Relaxed structures from a DFT study of the aqueous cleavage of the Si-O bond of Si(OSi(OH)3)(OH)2-OSi(OH)3 (a cluster model of SiO2) by water; 3 further explicit waters

They can include metastable forms and fragments. Learned potentials proposed many of the starting structures.

The reactants' complex (16 H, 14 O and 3 Si atoms, singlet), relaxed in B3LYP-D4 in a continuum of water:
33
pbc="F F F"
O -3.505 -0.43 -3.075
Si -2.027 -0.273 -2.397
O -1.659 1.296 -2.63
O -1.003 -1.314 -3.122
O -2.07 -0.61 -0.799
Si -1.538 -0.567 0.728
O -0.336 -1.661 0.849
O -2.717 -1.01 1.766
O -1.024 0.929 1.106
Si -0.213 2.275 0.646
O 1.016 2.577 1.662
O 0.277 2.085 -0.906
O -1.185 3.581 0.757
O 1.463 -1.463 2.835
O 1.038 -2.028 -1.492
O 2.833 0.584 1.593
O 2.3 0.421 -1.147
H -3.855 -1.322 -3.218
H -0.927 1.664 -2.074
H -0.225 -1.633 -2.595
H 0.295 -1.617 1.616
H -3.481 -0.426 1.888
H 1.74 1.899 1.707
H 1.05 1.453 -1.065
H -2.065 3.55 0.354
H 1.941 -2.288 3.02
H 1.084 -1.194 3.689
H 0.596 -2.056 -0.61
H 1.489 -2.879 -1.601
H 3.721 0.71 1.959
H 2.438 -0.174 2.086
H 1.936 -0.478 -1.315
H 2.613 0.397 -0.215

The products' complex (16 H, 14 O and 3 Si atoms, singlet), relaxed in B3LYP-D4 in a continuum of water:
33
pbc="F F F"
O 3.466 -1.818 0.202
Si 2.152 -0.855 0.29
O 2.194 -0.224 1.788
O 2.251 0.297 -0.873
O 0.801 -1.736 0.065
Si -0.587 -2.113 -0.686
O -0.921 -1.049 -1.889
O -0.363 -3.621 -1.283
O -2.446 1.568 1.335
Si -1.344 1.112 2.429
O -1.747 1.65 3.917
O 0.167 1.611 2.038
O -1.392 -0.532 2.527
O -1.833 -2.093 0.356
O -1.766 1.448 -1.258
O 0.628 2.407 -0.466
O 1.205 -0.399 -3.359
H 3.504 -2.506 -0.479
H 1.506 0.448 2.007
H 1.7 1.119 -0.768
H -0.182 -0.856 -2.535
H -1.047 -4.009 -1.848
H -1.642 2.591 4.123
H 0.328 2.031 1.148
H -0.771 -0.992 3.114
H -1.543 0.525 -1.54
H -1.742 -1.537 1.167
H -2.374 1.803 -1.923
H -2.245 1.508 0.362
H 0.863 3.312 -0.724
H -0.242 2.2 -0.894
H 1.743 -0.152 -2.572
H 1.677 -1.139 -3.771

An intermediate (16 H, 14 O and 3 Si atoms, singlet), relaxed in B3LYP-D4 in a continuum of water:
33
pbc="F F F"
O -2.137 -0.86 2.487
Si -0.67 -0.189 2.75
O 0.556 -1.268 2.399
O -0.724 0.068 4.372
O -0.319 1.154 1.948
Si -0.362 1.546 0.22
O 1.328 1.801 0.27
O -1.439 2.801 0.5
O -0.765 -0.048 -0.11
Si -1.585 -1.023 -1.094
O -2.144 -0.129 -2.352
O -0.688 -2.298 -1.57
O -2.847 -1.616 -0.216
O 2.374 -0.51 0.713
O 1.399 0.669 -3.065
O 1.926 -1.491 -1.613
O -0.44 1.907 -1.527
H -2.391 -1.127 1.58
H 0.584 -2.125 2.85
H 0.033 0.506 4.788
H 1.688 2.11 -0.575
H -1.642 2.906 1.441
H -1.699 0.75 -2.352
H 0.284 -2.138 -1.647
H -3.087 -2.552 -0.284
H 1.717 -0.91 1.375
H 2.058 0.457 0.572
H 0.735 1.181 -2.528
H 1.814 -0.682 -2.199
H 2.625 -2.031 -2.013
H 2.236 -0.973 -0.198
H 2.149 1.27 -3.189
H -0.567 2.843 -1.737

An intermediate (16 H, 14 O and 3 Si atoms, singlet), relaxed in B3LYP-D4 in a continuum of water:
33
pbc="F F F"
O -1.396 -2.448 -1.786
Si -1.802 -1.836 -0.342
O -1.952 -2.984 0.816
O -3.21 -1.003 -0.541
O -0.744 -0.724 0.186
Si 0.19 -0.295 1.477
O 1.832 -0.202 1.167
O 0.146 -1.859 2.186
O 0.149 1.493 0.563
Si -0.737 1.924 -0.787
O -2.331 1.674 -0.593
O -0.533 3.538 -0.98
O -0.125 1.194 -2.098
O 2.092 -0.257 -1.579
O 1.592 3.271 1.78
O -0.424 0.572 2.753
O 1.208 -2.792 -2.195
H -0.43 -2.629 -1.973
H -1.289 -2.847 1.533
H -3.819 -1.243 -1.255
H 2.329 -0.958 1.516
H 0.504 -1.967 3.078
H -2.695 0.762 -0.574
H -1.017 4.145 -0.401
H 0.706 0.664 -1.981
H 2.932 0.084 -1.921
H 2.151 -0.201 -0.595
H 1.154 4.136 1.836
H 2.415 3.441 1.294
H 0.699 2.211 1.02
H -0.63 0.035 3.533
H 1.441 -3.003 -3.112
H 1.595 -1.898 -2.026
